Relaxed structures from a DFT study of Al on N's site in a stack of monoclinic HfO2(010) between TiN(001) electrodes with 7.5 more O per nm²

They can include metastable forms and reference structures, such as a clean host or a free molecule. Learned potentials proposed many of the starting structures, and made any amorphous part.

A periodic cell (AlHf56N59O128Ti60), relaxed in r2SCAN:
304
Lattice="10.59 0 0 3.6134 10.0883 0 0.1705 -0.6816 30.7804" pbc="T T T"
Ti 11.942 4.285 0.063
N 8.082 7.256 0.127
Ti 12.481 8.558 0.083
Ti 3.033 1.712 0.151
N 9.828 4.869 0.211
N 5.709 5.562 0.225
N 5.042 1.408 0.34
N 1.008 2.181 0.322
N 7.274 3.134 0.327
N 3.346 3.881 0.33
N 12.183 6.419 0.251
N 10.482 8.972 0.28
N 6.35 9.718 0.34
N 9.345 0.418 0.356
N 4.011 8.004 0.354
Ti 8.077 7.26 2.085
Ti 7.449 3.068 2.197
Ti 9.78 4.753 2.207
Ti 9.208 0.577 2.29
N 7.144 0.971 2.268
Ti 5.1 1.371 2.319
N 3.016 1.78 2.342
Ti 0.933 2.216 2.312
N 11.847 4.32 2.262
N 7.756 5.186 2.316
Ti 5.742 5.595 2.291
N 3.638 5.996 2.333
Ti 12.142 6.406 2.279
N 10.111 6.85 2.349
N 12.495 8.51 2.314
Ti 10.407 8.945 2.263
Ti 6.346 9.713 2.329
N 0.677 0.082 2.365
N 9.487 2.647 2.413
N 5.385 3.487 2.363
Ti 3.335 3.908 2.377
N 6.046 7.65 2.371
Ti 3.99 8.069 2.368
N 8.393 9.335 2.352
N 9.187 0.525 4.44
N 0.952 2.224 4.445
Ti 11.848 4.353 4.435
Ti 10.095 6.842 4.435
Ti 12.479 8.477 4.42
N 10.438 8.938 4.444
Ti 8.391 9.334 4.447
Ti 0.656 0.11 4.489
Ti 7.126 0.969 4.532
N 5.078 1.363 4.458
Ti 3.036 1.791 4.493
Ti 9.473 2.66 4.507
N 7.43 3.073 4.468
Ti 5.387 3.481 4.497
N 3.321 3.904 4.462
N 9.794 4.744 4.452
Ti 7.747 5.151 4.468
N 5.702 5.571 4.452
Ti 3.638 5.998 4.49
N 12.165 6.425 4.478
N 8.073 7.244 4.457
Ti 6.043 7.654 4.518
N 3.961 8.09 4.462
N 6.339 9.768 4.452
N 3.016 1.819 6.534
Ti 3.303 3.987 6.539
Ti 9.775 4.773 6.548
N 10.097 6.847 6.504
N 12.481 8.522 6.481
N 8.406 9.334 6.536
Ti 6.411 9.726 6.544
N 0.66 0.115 6.553
Ti 9.145 0.47 6.554
Ti 5.1 1.321 6.586
Ti 0.911 2.254 6.553
N 9.454 2.624 6.595
Ti 7.418 3.053 6.62
N 11.829 4.347 6.634
N 7.757 5.14 6.615
Ti 5.746 5.573 6.582
N 3.645 6.026 6.639
Ti 3.941 8.096 6.561
Ti 10.422 8.909 6.552
N 7.119 0.937 6.655
N 5.368 3.469 6.66
Ti 8.112 7.256 6.657
N 6.04 7.678 6.653
Ti 12.109 6.493 6.809
Ti 3.003 1.945 8.52
Ti 0.669 0.087 8.563
N 9.206 0.484 8.623
N 3.216 4.004 8.627
O 9.754 4.486 8.58
N 8.055 7.074 8.649
O 10.62 8.922 8.644
N 6.334 9.836 8.641
Ti 7.145 0.949 8.743
N 5.05 1.343 8.731
N 11.512 2.32 8.651
Ti 9.391 2.562 8.704
N 5.723 5.554 8.695
Ti 6.064 7.833 8.749
N 4.061 8.19 8.67
N 7.387 3.045 8.788
Al 11.746 4.318 8.81
Ti 3.78 5.964 8.819
N 11.442 6.184 8.768
N 12.599 6.9 8.777
Ti 5.348 3.422 8.912
Ti 7.601 5.145 9.123
Ti 9.843 7.279 9.4
Ti 12.657 8.71 9.519
Ti 4.263 0.041 9.942
O 0.662 0.377 10.5
O 2.915 1.632 10.489
Ti 1.009 2.161 10.583
O 11.795 4.149 10.684
O 8.842 8.507 10.662
O 7.666 0.654 10.83
O 4.948 3.302 10.824
O 9.277 6.029 10.836
O 9.607 2.762 10.856
O 3.742 5.965 10.902
O 11.36 7.851 10.891
O 6.201 8.105 10.881
O 6.94 5.332 10.961
O 13.677 8.573 11.15
O 4.936 0.588 11.605
Hf 10.295 4.7 11.926
Hf 5.145 4.937 11.942
Hf 7.718 7.018 12.023
Hf 4.91 9.226 11.994
Hf 10.278 9.339 11.953
Hf 13.042 7.015 12.236
Hf 8.515 1.826 12.377
Hf 3.669 2.037 12.353
O 1.729 1.026 12.704
O 11.479 5.896 12.989
O 6.28 6.106 13.206
O 7.027 0.727 13.332
O 9.059 8.251 13.328
O 10.06 3.267 13.375
O 4.873 3.421 13.413
O 8.904 5.701 13.415
O 3.817 8.221 13.442
O 11.761 8.384 13.442
O 9.748 0.735 13.492
O 7.497 3.187 13.462
O 2.279 3.257 13.462
O 3.654 5.758 13.498
O 6.408 8.6 13.474
O 4.202 1.015 13.996
Hf 11.396 1.983 14.344
Hf 10.389 7.023 14.448
Hf 6.012 1.981 14.556
Hf 5.15 7.064 14.568
Hf 3.376 4.207 14.917
Hf 8.652 4.196 14.894
Hf 7.771 9.289 14.919
Hf 13.082 9.281 14.887
O 0.693 0.233 15.454
O 10.345 5.3 15.548
O 5.888 0.238 15.662
O 5.038 5.346 15.655
O 1.924 2.851 15.947
O 11.659 7.899 15.935
O 9.874 2.829 15.968
O 7.22 2.875 16.002
O 3.702 7.931 16.03
O 6.384 7.914 15.993
O 9.026 7.853 15.966
O 4.583 2.88 16.053
O 8.586 0.283 16.327
O 2.386 5.341 16.285
O 7.708 5.336 16.3
O 3.27 0.243 16.435
Hf 11.284 4.233 17.027
Hf 5.999 4.265 17.092
Hf 5.14 9.328 17.073
Hf 10.459 9.28 17.067
Hf 3.291 1.992 17.509
Hf 8.601 1.992 17.502
Hf 7.756 7.032 17.496
Hf 13.028 7.02 17.495
O 1.522 0.961 18.14
O 6.878 0.927 18.174
O 6.05 5.978 18.201
O 11.31 5.963 18.155
O 4.724 3.383 18.549
O 10.008 3.374 18.501
O 3.876 8.422 18.543
O 9.171 8.415 18.51
O 2.067 3.389 18.594
O 7.371 3.381 18.608
O 6.521 8.43 18.605
O 11.828 8.408 18.604
O 3.379 5.967 18.94
O 8.677 5.966 18.947
O 4.192 0.942 18.987
O 9.495 0.923 18.97
Hf 10.389 7.026 19.648
Hf 5.937 1.982 19.657
Hf 11.211 1.995 19.657
Hf 5.092 7.046 19.654
Hf 3.336 4.256 20.091
Hf 8.62 4.255 20.096
Hf 7.788 9.299 20.092
Hf 13.094 9.29 20.097
O 0.623 0.258 20.748
O 5.912 0.253 20.757
O 5.039 5.33 20.782
O 10.346 5.313 20.771
O 1.9 2.865 21.116
O 7.192 2.863 21.121
O 6.358 7.908 21.119
O 11.656 7.896 21.125
O 4.548 2.863 21.187
O 9.837 2.851 21.158
O 3.719 7.915 21.221
O 9.01 7.905 21.179
O 2.399 5.32 21.539
O 7.671 5.327 21.522
O 3.253 0.259 21.561
O 8.556 0.251 21.563
Hf 11.275 4.246 22.234
Hf 5.973 4.259 22.241
Hf 5.141 9.291 22.269
Hf 10.439 9.283 22.256
Hf 3.262 1.991 22.666
Hf 8.567 1.968 22.677
Hf 13.039 7.04 22.695
Hf 7.732 7.062 22.667
O 1.531 0.927 23.358
O 6.834 0.914 23.373
O 11.371 5.924 23.427
O 6.068 5.944 23.45
O 9.98 3.369 23.649
O 7.316 3.348 23.734
O 4.684 3.384 23.693
O 9.172 8.427 23.719
O 2.028 3.356 23.769
O 3.883 8.427 23.782
O 6.529 8.436 23.752
O 11.822 8.414 23.79
O 8.764 5.957 23.993
O 4.179 0.934 24.128
O 3.434 5.97 24.08
O 9.466 0.909 24.158
Hf 5.859 1.975 24.824
Hf 11.166 1.978 24.835
Hf 10.397 7.024 24.827
Hf 5.106 7.048 24.884
Hf 3.25 4.279 25.213
Hf 8.52 4.313 25.151
Hf 7.734 9.339 25.314
Hf 13.071 9.286 25.352
O 0.494 0.338 26.056
O 5.795 0.321 26.081
O 9.699 2.959 26.187
O 4.743 5.502 26.2
O 10.007 5.49 26.182
O 1.779 2.835 26.342
O 7.037 2.91 26.267
O 4.46 2.993 26.314
O 11.699 7.85 26.311
O 6.35 8.018 26.264
O 9.015 7.97 26.298
O 7.357 5.367 26.378
O 12.648 5.27 26.458
O 3.744 7.999 26.49
O 8.337 0.271 26.697
O 3.117 0.435 26.653
Hf 10.424 9.128 27.39
Hf 5.248 9.346 27.442
Hf 11.082 4.184 27.51
Hf 5.859 4.328 27.519
Hf 8.413 2.109 27.62
Hf 8.235 6.634 27.74
Hf 3.222 2.203 27.83
Hf 13.296 6.671 27.77
O 10.083 2.651 28.606
O 11.572 5.784 28.615
O 7.39 3.477 28.746
O 6.539 5.914 28.69
O 4.911 2.907 28.83
O 9.193 5.146 28.816
O 9.84 7.56 28.767
O 11.015 0.179 28.924
O 1.918 3.359 28.92
O 3.866 5.491 28.922
O 7.511 8.223 28.853
O 5.073 8.093 29.046
O 6.166 -0.108 29.093
O 2.996 0.745 29.139
O 12.695 8.076 29.055
O 8.361 0.907 29.235
Ti 10.133 1.341 29.977
Ti 10.424 6.131 30.124
Ti 8.709 8.672 30.2
Ti 8.089 4.417 30.327
Ti 6.239 7.018 30.254
Ti 4.589 9.202 30.57
Ti 7.261 0.384 30.673
Ti 5.469 2.904 30.678
Ti 3.816 5.357 30.757

A periodic cell (Hf56N60O128Ti60), relaxed in r2SCAN:
304
Lattice="10.59 0 0 3.6134 10.0883 0 0.1705 -0.6816 30.7804" pbc="T T T"
Ti 12.053 4.243 0.047
Ti 3.775 5.964 0.01
Ti 12.631 8.477 0.041
Ti 3.165 1.699 0.124
N 8.185 7.215 0.126
N 9.97 4.816 0.191
N 5.836 5.477 0.209
N 12.315 6.363 0.235
N 9.449 0.368 0.343
N 5.171 1.383 0.334
N 1.112 2.138 0.309
N 7.438 3.065 0.325
N 3.485 3.83 0.284
N 4.142 7.961 0.329
N 10.604 8.886 0.253
N 6.448 9.692 0.329
Ti 9.902 4.694 2.133
Ti 8.194 7.208 2.078
N 7.269 0.893 2.25
Ti 7.579 2.987 2.208
N 11.969 4.26 2.242
Ti 5.852 5.524 2.238
Ti 9.324 0.488 2.289
Ti 5.224 1.303 2.293
N 3.137 1.726 2.329
Ti 1.038 2.161 2.292
Ti 3.48 3.842 2.331
N 7.889 5.124 2.256
N 3.772 5.927 2.288
Ti 12.279 6.346 2.273
N 10.233 6.783 2.333
N 12.619 8.444 2.317
Ti 10.546 8.879 2.25
N 8.509 9.279 2.325
Ti 6.46 9.665 2.295
N 0.792 0.025 2.368
N 9.612 2.588 2.393
N 5.508 3.426 2.353
N 6.165 7.588 2.352
Ti 4.112 8.012 2.354
N 5.197 1.299 4.438
N 1.073 2.156 4.436
N 7.558 3.004 4.442
Ti 5.527 3.412 4.445
N 3.446 3.83 4.44
Ti 11.952 4.302 4.393
N 9.919 4.679 4.434
Ti 7.881 5.078 4.424
N 5.833 5.496 4.436
Ti 3.781 5.917 4.438
Ti 10.212 6.748 4.419
N 8.187 7.182 4.423
Ti 12.612 8.397 4.444
N 10.556 8.862 4.431
Ti 8.513 9.273 4.421
N 6.445 9.706 4.436
Ti 0.76 0.037 4.484
N 9.309 0.452 4.451
Ti 7.252 0.903 4.488
Ti 3.143 1.715 4.477
Ti 9.61 2.607 4.5
N 12.289 6.355 4.471
Ti 6.154 7.599 4.488
N 4.08 8.021 4.462
N 3.125 1.748 6.505
N 5.518 3.385 6.545
N 11.95 4.296 6.519
N 7.871 5.088 6.474
N 10.178 6.784 6.452
Ti 10.516 8.866 6.537
N 8.503 9.273 6.494
N 0.753 0.032 6.558
Ti 9.245 0.398 6.577
N 7.237 0.879 6.634
Ti 5.221 1.252 6.57
Ti 1.035 2.28 6.561
N 9.582 2.598 6.622
Ti 7.539 2.983 6.582
Ti 3.428 3.911 6.56
N 3.779 5.917 6.621
Ti 8.213 7.19 6.64
N 6.147 7.587 6.642
Ti 4.056 7.945 6.561
N 12.592 8.403 6.597
Ti 6.512 9.662 6.555
Ti 5.884 5.456 6.651
Ti 9.88 4.731 6.769
Ti 12.232 6.324 6.78
Ti 3.126 1.863 8.486
Ti 0.675 -0.059 8.626
N 9.283 0.346 8.612
N 1.05 2.145 8.565
N 3.597 3.783 8.553
N 5.881 5.36 8.64
N 11.45 6.561 8.637
N 8.091 7.086 8.616
N 4.161 8.036 8.641
O 10.628 8.991 8.567
N 6.41 9.764 8.56
N 5.142 1.273 8.734
Ti 9.558 2.646 8.709
N 7.5 2.929 8.728
N 9.607 4.551 8.694
Ti 6.223 7.758 8.739
Ti 7.224 0.884 8.831
Ti 3.857 5.805 8.886
N 12.645 6.259 8.928
Ti 5.484 3.327 9.009
Ti 12.61 8.373 9.279
Ti 9.798 7.355 9.45
Ti 7.829 4.95 9.582
Ti 4.173 -0.02 10.123
O 0.855 0.366 10.431
Ti 1.14 2.305 10.444
O 3.005 1.684 10.494
O 9.02 8.721 10.552
O 9.888 2.38 10.74
O 7.544 0.808 10.772
O 5.237 3.347 10.838
O 11.413 7.906 10.816
O 3.794 5.916 10.935
O 6.634 5.959 10.948
O 9.204 6.271 10.908
O 6.46 8.562 10.883
O 11.901 4.05 10.997
O 13.712 8.505 10.999
O 8.208 3.985 11.204
O 4.882 0.623 11.702
Hf 10.191 4.683 11.777
Hf 5.177 4.969 12.01
Hf 4.87 9.284 11.955
Hf 10.33 9.434 11.991
Hf 13.005 7.041 12.191
Hf 8.383 2.111 12.256
Hf 7.603 7.114 12.282
Hf 3.543 2.031 12.461
O 1.678 1.017 12.764
O 11.341 6.001 12.9
O 6.999 0.874 13.285
O 9.945 3.388 13.33
O 9.064 8.399 13.343
O 4.758 3.423 13.436
O 6.241 6.043 13.391
O 3.752 8.274 13.411
O 11.737 8.463 13.385
O 9.63 0.885 13.476
O 2.187 3.26 13.547
O 3.58 5.791 13.519
O 8.799 5.852 13.514
O 6.387 8.529 13.488
O 7.356 3.289 13.598
O 4.123 1.028 14.057
Hf 11.251 2.05 14.332
Hf 10.357 7.055 14.406
Hf 5.951 2.032 14.586
Hf 5.026 7.1 14.612
Hf 13.01 9.4 14.831
Hf 8.56 4.286 14.909
Hf 3.284 4.242 14.951
Hf 7.719 9.318 14.971
O 0.614 0.292 15.442
O 10.291 5.356 15.549
O 5.843 0.262 15.654
O 4.917 5.4 15.725
O 11.59 7.958 15.907
O 1.824 2.889 15.994
O 9.779 2.886 15.957
O 8.945 7.891 15.995
O 3.612 8 16.023
O 6.289 7.955 16.019
O 4.493 2.916 16.075
O 7.121 2.909 16.073
O 8.51 0.33 16.332
O 2.288 5.388 16.296
O 7.614 5.376 16.343
O 3.196 0.272 16.468
Hf 11.189 4.275 17.028
Hf 5.903 4.302 17.121
Hf 10.389 9.3 17.068
Hf 5.043 9.373 17.072
Hf 3.189 2.035 17.517
Hf 8.503 2.034 17.498
Hf 7.665 7.074 17.513
Hf 12.94 7.071 17.481
O 1.423 0.997 18.149
O 6.788 0.95 18.186
O 5.97 6.009 18.241
O 11.22 6.008 18.162
O 9.907 3.409 18.505
O 9.082 8.45 18.529
O 3.784 8.459 18.544
O 1.965 3.426 18.616
O 4.623 3.414 18.569
O 7.269 3.408 18.643
O 11.74 8.445 18.603
O 6.42 8.47 18.62
O 3.284 6.003 18.938
O 4.093 0.975 19.004
O 9.396 0.959 18.982
O 8.585 5.999 18.965
Hf 10.297 7.052 19.647
Hf 5.839 2.001 19.657
Hf 11.109 2.028 19.655
Hf 4.992 7.077 19.655
Hf 3.234 4.289 20.091
Hf 8.52 4.284 20.1
Hf 7.692 9.324 20.093
Hf 12.994 9.326 20.094
O 0.521 0.288 20.755
O 5.808 0.281 20.772
O 10.242 5.343 20.784
O 4.927 5.365 20.805
O 1.794 2.885 21.127
O 7.082 2.882 21.144
O 6.259 7.924 21.128
O 11.556 7.921 21.125
O 4.441 2.89 21.194
O 9.731 2.879 21.169
O 3.614 7.945 21.225
O 8.91 7.93 21.195
O 2.28 5.344 21.535
O 7.564 5.343 21.533
O 3.146 0.278 21.565
O 8.443 0.278 21.563
Hf 5.861 4.274 22.238
Hf 11.163 4.261 22.23
Hf 5.037 9.311 22.26
Hf 10.333 9.304 22.257
Hf 3.16 2.002 22.66
Hf 8.448 1.992 22.673
Hf 7.634 7.072 22.667
Hf 12.933 7.056 22.682
O 1.428 0.935 23.371
O 6.725 0.925 23.395
O 11.274 5.928 23.444
O 5.975 5.946 23.472
O 4.576 3.399 23.694
O 9.865 3.388 23.663
O 6.423 8.447 23.738
O 9.07 8.436 23.733
O 1.914 3.365 23.759
O 7.199 3.359 23.761
O 3.777 8.44 23.783
O 11.714 8.424 23.769
O 8.659 5.961 24.011
O 9.352 0.924 24.142
O 4.074 0.951 24.134
O 3.346 5.972 24.059
Hf 5.753 1.998 24.845
Hf 11.047 1.991 24.823
Hf 10.292 7.03 24.822
Hf 4.998 7.064 24.858
Hf 3.126 4.278 25.174
Hf 8.395 4.311 25.164
Hf 7.62 9.339 25.299
Hf 12.941 9.302 25.328
O 5.644 0.345 26.106
O 10.923 0.364 26.052
O 9.582 2.977 26.209
O 6.23 8.027 26.229
O 1.671 2.836 26.328
O 6.931 2.915 26.32
O 4.346 3.039 26.285
O 9.861 5.526 26.252
O 4.549 5.581 26.283
O 11.58 7.89 26.273
O 8.896 7.973 26.295
O 12.502 5.282 26.393
O 7.219 5.372 26.38
O 3.624 8.014 26.467
O 2.955 0.427 26.629
O 8.206 0.307 26.675
Hf 10.316 9.133 27.34
Hf 5.085 9.324 27.37
Hf 11.003 4.174 27.518
Hf 5.725 4.403 27.571
Hf 8.323 2.104 27.652
Hf 2.79 6.528 27.719
Hf 8.27 6.554 27.724
Hf 3.164 2.163 27.785
O 10.027 2.626 28.604
O 11.625 5.739 28.62
O 4.902 2.817 28.729
O 6.568 5.924 28.694
O 9.899 7.509 28.742
O 9.206 5.065 28.82
O 0.503 0.233 28.931
O 1.891 3.311 28.901
O 7.255 3.425 28.881
O 3.98 5.364 28.879
O 7.6 8.159 28.881
O 12.897 7.958 29.044
O 5.157 8.13 29.027
O 6.249 -0.156 29.109
O 3.143 0.737 29.149
O 8.442 0.821 29.217
Ti 10.166 1.365 30.006
Ti 10.508 6.113 30.117
Ti 6.329 7.045 30.235
Ti 8.808 8.606 30.204
Ti 8.148 4.367 30.387
Ti 5.665 2.832 30.496
Ti 4.681 9.224 30.545
Ti 7.393 0.289 30.675
